Relaxed structures from a DFT study of interstitial He at the intrinsic stacking fault on (111) in BN (F-43m)

They can include metastable forms and reference structures, such as a clean host or a free molecule. Learned potentials proposed many of the starting structures, and made any amorphous part.

A guest at one site (B132HeN132), relaxed in r2SCAN:
265
Lattice="7.6573 -4.4209 0 0 8.8419 0 0 0 22.9619" pbc="T T T"
He 1.276 0.737 1.021
N 6.375 -2.206 1.549
N 5.116 -0.003 1.548
N 7.655 0.012 1.548
N 3.835 2.215 1.549
N 6.373 2.203 1.548
N 2.555 4.433 1.548
N 5.094 4.418 1.548
N 1.276 6.625 1.549
N 3.837 6.624 1.548
N 2.618 -0.038 1.574
N 1.276 2.287 1.574
N 7.592 4.383 1.574
B 7.627 -2.929 2.095
B 3.855 -0.752 2.08
B 6.384 -0.731 2.07
B 2.583 1.492 2.095
B 5.108 1.469 2.07
B 7.651 1.474 2.07
B 1.276 3.715 2.08
B 3.826 3.69 2.07
B 6.355 3.669 2.08
B 2.559 5.895 2.07
B 5.102 5.89 2.07
B 1.276 8.07 2.095
N 7.653 -2.944 3.643
N 3.838 -0.742 3.644
N 6.383 -0.736 3.636
N 2.557 1.477 3.643
N 5.105 1.472 3.636
N 7.656 1.475 3.636
N 1.276 3.696 3.644
N 3.827 3.685 3.636
N 6.372 3.679 3.644
N 2.554 5.896 3.636
N 5.105 5.893 3.636
N 1.276 8.1 3.643
B 2.558 -1.476 4.161
B 5.109 -1.475 4.161
B 1.276 0.737 4.156
B 3.833 0.734 4.161
B 6.381 0.737 4.157
B 5.101 2.946 4.161
B 7.652 2.945 4.161
B 0.001 2.953 4.161
B 2.552 2.953 4.161
B 1.276 5.162 4.161
B 3.829 5.158 4.157
B 6.377 5.155 4.161
N 2.554 -1.474 5.722
N 5.108 -1.475 5.722
N 1.276 0.737 5.719
N 3.83 0.736 5.722
N 6.381 0.737 5.72
N 0 2.949 5.722
N 2.552 2.949 5.722
N 5.102 2.946 5.722
N 7.656 2.947 5.722
N 1.276 5.161 5.722
N 3.829 5.158 5.72
N 6.38 5.157 5.722
B 3.83 -2.211 6.241
B 6.382 -2.21 6.242
B 0 0 6.24
B 2.553 0 6.24
B 5.106 0 6.241
B 1.276 2.212 6.24
B 3.828 2.21 6.242
B 6.38 2.21 6.241
B 0 4.423 6.241
B 2.552 4.423 6.241
B 5.104 4.421 6.241
B 1.276 6.632 6.242
N 3.829 -2.21 7.803
N 6.382 -2.21 7.804
N 0 0 7.803
N 2.552 0 7.803
N 5.105 0 7.803
N 1.276 2.211 7.803
N 3.828 2.211 7.804
N 6.381 2.211 7.803
N 0 4.422 7.803
N 2.553 4.422 7.803
N 5.105 4.421 7.803
N 1.276 6.632 7.804
B 5.105 -2.947 8.323
B 1.276 -0.736 8.323
B 3.829 -0.737 8.323
B 6.381 -0.736 8.323
B 0 1.474 8.323
B 2.552 1.474 8.323
B 5.105 1.474 8.323
B 1.276 3.685 8.323
B 3.829 3.684 8.323
B 6.381 3.684 8.323
B 0 5.895 8.323
B 2.553 5.895 8.323
N 5.105 -2.947 9.884
N 1.276 -0.736 9.884
N 3.829 -0.736 9.884
N 6.381 -0.736 9.884
N 0 1.474 9.884
N 2.552 1.474 9.884
N 5.105 1.474 9.884
N 1.276 3.684 9.884
N 3.829 3.684 9.884
N 6.381 3.685 9.884
N 0 5.895 9.884
N 2.553 5.895 9.884
B 6.381 -3.684 10.409
B 2.553 -1.473 10.409
B 5.105 -1.473 10.409
B 1.276 0.737 10.409
B 3.829 0.737 10.409
B 6.381 0.737 10.409
B 0 2.948 10.409
B 2.553 2.948 10.409
B 5.105 2.948 10.409
B 1.276 5.158 10.409
B 3.829 5.158 10.409
B 0 7.369 10.409
N 6.381 -3.684 11.982
N 2.553 -1.473 11.982
N 5.105 -1.473 11.982
N 1.276 0.737 11.982
N 3.829 0.737 11.982
N 6.381 0.737 11.982
N 0 2.948 11.982
N 2.553 2.948 11.982
N 5.105 2.948 11.982
N 1.276 5.158 11.982
N 3.829 5.158 11.982
N 0 7.369 11.982
B 5.105 -2.947 12.51
B 1.276 -0.736 12.51
B 3.829 -0.736 12.51
B 6.381 -0.736 12.51
B 0 1.474 12.51
B 2.553 1.474 12.51
B 5.105 1.474 12.51
B 1.276 3.684 12.51
B 3.829 3.685 12.51
B 6.381 3.685 12.51
B 0 5.895 12.51
B 2.553 5.895 12.51
N 5.105 -2.947 14.083
N 1.276 -0.736 14.083
N 3.829 -0.736 14.083
N 6.381 -0.736 14.083
N 0 1.474 14.083
N 2.553 1.474 14.083
N 5.105 1.474 14.083
N 1.276 3.684 14.083
N 3.829 3.685 14.083
N 6.381 3.685 14.083
N 0 5.895 14.083
N 2.553 5.895 14.083
B 6.381 -3.684 14.606
B 2.553 -1.473 14.606
B 5.105 -1.473 14.606
B 1.276 0.737 14.606
B 3.829 0.737 14.606
B 6.381 0.737 14.606
B 0 2.948 14.606
B 2.553 2.948 14.606
B 5.105 2.948 14.606
B 1.276 5.158 14.606
B 3.829 5.158 14.606
B 0 7.369 14.606
N 6.381 -3.683 16.166
N 2.552 -1.474 16.166
N 5.104 -1.473 16.166
N 1.276 0.737 16.166
N 3.829 0.737 16.166
N 6.381 0.737 16.167
N 0 2.948 16.166
N 2.553 2.948 16.166
N 5.106 2.948 16.166
N 1.276 5.157 16.166
N 3.829 5.158 16.167
N 0 7.368 16.166
B 3.828 -2.21 16.687
B 6.38 -2.209 16.686
B 0 0 16.686
B 2.553 0 16.686
B 5.105 0.001 16.687
B 1.276 2.211 16.686
B 3.83 2.212 16.686
B 6.382 2.211 16.687
B 0 4.421 16.687
B 2.553 4.421 16.687
B 5.105 4.422 16.687
B 1.276 6.63 16.686
N 3.828 -2.21 18.249
N 6.379 -2.209 18.246
N -0.001 0 18.247
N 2.553 0 18.247
N 5.105 0.001 18.249
N 1.276 2.212 18.247
N 3.831 2.212 18.246
N 6.382 2.211 18.249
N 0 4.421 18.249
N 2.553 4.421 18.249
N 5.105 4.422 18.249
N 1.276 6.629 18.246
B 5.104 -2.946 18.769
B 7.654 -2.945 18.764
B 3.829 -0.736 18.769
B 6.38 -0.736 18.769
B 2.556 1.476 18.764
B 5.106 1.475 18.769
B 1.276 3.684 18.769
B 3.83 3.685 18.769
B 6.381 3.685 18.769
B 0 5.894 18.769
B 2.552 5.894 18.769
B 1.276 8.102 18.764
N 5.103 -2.946 20.332
N 7.652 -2.944 20.32
N 3.829 -0.737 20.332
N 6.38 -0.735 20.332
N 2.558 1.477 20.32
N 5.107 1.475 20.332
N 1.276 3.685 20.332
N 3.83 3.686 20.332
N 6.381 3.684 20.332
N 0 5.893 20.332
N 2.553 5.893 20.332
N 1.276 8.099 20.32
B 6.378 -3.682 20.849
B 7.655 -1.471 20.849
B 1.276 0.737 20.822
B 3.832 0.739 20.849
B 2.555 2.95 20.849
B 0 7.365 20.849
B 2.553 7.365 20.849
B 5.105 -1.473 20.855
B 6.381 0.737 20.854
B 5.105 2.948 20.855
B 1.276 5.158 20.855
B 3.829 5.158 20.854
N 1.276 0.737 22.338
N 5.107 -1.475 22.421
N 7.654 -1.465 22.415
N 3.838 0.736 22.415
N 6.381 0.737 22.42
N 5.103 2.946 22.421
N 7.652 2.94 22.415
N 2.556 2.956 22.415
N 1.276 5.161 22.421
N 3.829 5.158 22.42
N 6.372 5.157 22.415
N 2.558 7.361 22.415
B 6.382 -2.211 22.943
B 2.584 -0.018 22.916
B 5.111 -0.002 22.944
B 7.656 0.007 22.944
B 1.276 2.247 22.916
B 3.828 2.21 22.943
B 6.376 2.206 22.944
B 2.554 4.428 22.944
B 5.098 4.419 22.944
B 7.626 4.403 22.916
B 1.276 6.633 22.943
B 3.834 6.627 22.944

A guest at one site (B132HeN132), relaxed in r2SCAN:
265
Lattice="7.6573 -4.4209 0 0 8.8419 0 0 0 22.9619" pbc="T T T"
N 6.366 -2.201 1.537
N 2.582 -0.017 1.519
N 5.109 0.002 1.542
N 7.654 0.002 1.542
N 1.277 2.244 1.519
N 3.845 2.22 1.537
N 6.381 2.207 1.542
N 2.556 4.423 1.542
N 5.102 4.423 1.542
N 7.629 4.404 1.519
N 1.277 6.613 1.537
N 3.829 6.627 1.542
B 7.611 -2.92 2.046
B 2.599 1.5 2.046
B 1.277 8.051 2.046
B 3.836 -0.741 2.06
B 6.378 -0.729 2.066
B 5.113 1.473 2.066
B 7.653 1.467 2.066
B 1.277 3.692 2.06
B 3.832 3.692 2.066
B 6.375 3.68 2.06
B 2.558 5.888 2.066
B 5.097 5.894 2.066
He 1.277 0.737 2.588
N 3.827 -0.736 3.631
N 6.377 -0.733 3.631
N 5.111 1.475 3.631
N 7.656 1.468 3.631
N 1.277 3.682 3.631
N 3.833 3.688 3.631
N 6.383 3.685 3.631
N 2.554 5.889 3.631
N 5.099 5.896 3.631
N 7.628 -2.93 3.655
N 2.583 1.491 3.655
N 1.277 8.071 3.655
B 6.373 -3.68 4.159
B 5.102 -1.472 4.152
B 7.65 -1.469 4.159
B 1.277 0.737 4.21
B 3.837 0.741 4.159
B 6.381 0.737 4.153
B 5.109 2.949 4.152
B 2.561 2.952 4.159
B 1.277 5.154 4.152
B 3.829 5.158 4.153
B 0 7.359 4.159
B 2.553 7.359 4.159
N 2.556 -1.476 5.723
N 5.106 -1.474 5.718
N 1.277 0.737 5.738
N 3.833 0.735 5.723
N 6.381 0.737 5.718
N 5.105 2.947 5.718
N 7.655 2.945 5.723
N 0 2.951 5.723
N 2.553 2.951 5.723
N 1.277 5.158 5.718
N 3.829 5.158 5.718
N 6.378 5.156 5.723
B 3.83 -2.211 6.241
B 6.381 -2.21 6.241
B 2.559 -0.003 6.247
B 5.107 -0.001 6.241
B 1.277 2.217 6.247
B 3.83 2.211 6.241
B 6.38 2.209 6.241
B 0 4.423 6.241
B 2.553 4.423 6.241
B 5.104 4.42 6.241
B 7.652 4.418 6.247
B 1.277 6.63 6.241
N 3.83 -2.211 7.804
N 6.381 -2.21 7.804
N 2.554 -0.001 7.806
N 5.106 -0.001 7.804
N 1.277 2.212 7.806
N 3.829 2.211 7.804
N 6.38 2.21 7.804
N 0 4.422 7.804
N 2.553 4.422 7.804
N 5.104 4.42 7.804
N 7.656 4.42 7.806
N 1.277 6.631 7.804
B 5.105 -2.948 8.324
B 1.277 -0.738 8.324
B 3.831 -0.738 8.325
B 6.382 -0.737 8.324
B 0 1.474 8.324
B 2.554 1.474 8.324
B 5.105 1.473 8.324
B 1.277 3.686 8.325
B 3.829 3.684 8.324
B 6.38 3.683 8.325
B 0 5.895 8.324
B 2.553 5.895 8.324
N 5.105 -2.948 9.886
N 1.277 -0.737 9.886
N 3.83 -0.737 9.886
N 6.382 -0.737 9.886
N 0 1.474 9.886
N 2.553 1.474 9.886
N 5.105 1.473 9.886
N 1.277 3.685 9.886
N 3.829 3.684 9.886
N 6.381 3.684 9.886
N 0 5.895 9.886
N 2.553 5.895 9.886
B 6.381 -3.684 10.41
B 2.553 -1.474 10.41
B 5.106 -1.474 10.41
B 1.277 0.737 10.41
B 3.829 0.737 10.41
B 6.381 0.737 10.41
B 0 2.948 10.41
B 2.553 2.948 10.41
B 5.105 2.947 10.41
B 1.277 5.158 10.41
B 3.829 5.158 10.41
B 0 7.368 10.41
N 6.381 -3.684 11.984
N 2.553 -1.474 11.984
N 5.105 -1.474 11.984
N 1.277 0.737 11.984
N 3.829 0.737 11.984
N 6.381 0.737 11.984
N 0 2.947 11.984
N 2.553 2.947 11.984
N 5.105 2.947 11.984
N 1.277 5.158 11.984
N 3.829 5.158 11.984
N 0 7.368 11.984
B 5.105 -2.947 12.512
B 1.277 -0.737 12.512
B 3.829 -0.737 12.512
B 6.382 -0.737 12.512
B 0 1.474 12.512
B 2.553 1.474 12.512
B 5.105 1.474 12.512
B 1.277 3.684 12.512
B 3.829 3.684 12.512
B 6.381 3.684 12.512
B 0 5.895 12.512
B 2.553 5.895 12.512
N 5.105 -2.947 14.085
N 1.277 -0.737 14.085
N 3.829 -0.737 14.085
N 6.381 -0.737 14.085
N 0 1.474 14.085
N 2.553 1.474 14.085
N 5.105 1.474 14.085
N 1.277 3.684 14.085
N 3.829 3.684 14.085
N 6.381 3.684 14.085
N 0 5.895 14.085
N 2.553 5.895 14.085
B 6.382 -3.684 14.608
B 2.553 -1.474 14.608
B 5.105 -1.474 14.608
B 1.277 0.737 14.608
B 3.829 0.737 14.608
B 6.381 0.737 14.608
B 0 2.947 14.608
B 2.553 2.947 14.608
B 5.105 2.947 14.608
B 1.277 5.158 14.608
B 3.829 5.158 14.608
B 0 7.368 14.608
N 6.382 -3.684 16.169
N 2.553 -1.474 16.169
N 5.105 -1.474 16.169
N 1.277 0.737 16.169
N 3.829 0.737 16.169
N 6.381 0.737 16.169
N 0 2.947 16.169
N 2.553 2.947 16.169
N 5.105 2.947 16.169
N 1.277 5.158 16.169
N 3.829 5.158 16.169
N 0 7.368 16.169
B 3.829 -2.21 16.689
B 6.381 -2.21 16.69
B 0 0 16.69
B 2.553 0 16.69
B 5.105 0 16.689
B 1.277 2.21 16.69
B 3.829 2.21 16.69
B 6.382 2.211 16.689
B 0 4.421 16.689
B 2.553 4.421 16.689
B 5.105 4.421 16.689
B 1.277 6.631 16.69
N 3.829 -2.21 18.251
N 6.381 -2.21 18.252
N 0.001 0 18.252
N 2.553 0 18.252
N 5.105 0 18.251
N 1.277 2.21 18.252
N 3.829 2.211 18.252
N 6.382 2.211 18.251
N 0 4.421 18.251
N 2.553 4.421 18.251
N 5.105 4.421 18.251
N 1.277 6.631 18.252
B 5.105 -2.947 18.771
B 1.277 -0.737 18.772
B 3.829 -0.737 18.771
B 6.381 -0.737 18.771
B 0 1.474 18.772
B 2.553 1.474 18.772
B 5.106 1.474 18.771
B 1.277 3.684 18.771
B 3.83 3.684 18.771
B 6.382 3.684 18.771
B 0 5.894 18.771
B 2.553 5.894 18.771
N 5.104 -2.947 20.333
N 1.277 -0.737 20.334
N 3.829 -0.737 20.333
N 6.38 -0.736 20.333
N 0 1.474 20.334
N 2.553 1.474 20.334
N 5.106 1.474 20.333
N 1.277 3.684 20.333
N 3.83 3.685 20.333
N 6.382 3.684 20.333
N 0.001 5.893 20.333
N 2.553 5.893 20.333
B 6.38 -3.683 20.853
B 5.104 -1.473 20.853
B 7.656 -1.473 20.853
B 1.277 0.737 20.857
B 3.83 0.738 20.853
B 6.381 0.737 20.854
B 2.554 2.948 20.853
B 5.107 2.948 20.853
B 1.277 5.156 20.853
B 3.829 5.158 20.854
B 0.001 7.367 20.853
B 2.553 7.367 20.853
N 6.378 -3.682 22.414
N 5.103 -1.472 22.416
N 7.654 -1.471 22.414
N 1.277 0.737 22.42
N 3.833 0.739 22.414
N 6.381 0.737 22.417
N 2.556 2.95 22.414
N 5.108 2.949 22.416
N 1.277 5.155 22.416
N 3.829 5.158 22.417
N 0 7.364 22.414
N 2.553 7.364 22.414
B 6.376 -2.208 22.932
B 2.56 -0.004 22.933
B 5.106 0.002 22.938
B 7.656 0 22.938
B 1.277 2.219 22.933
B 3.834 2.213 22.932
B 6.382 2.209 22.938
B 2.555 4.421 22.938
B 5.104 4.422 22.938
B 7.651 4.417 22.933
B 1.277 6.626 22.932
B 3.828 6.63 22.938
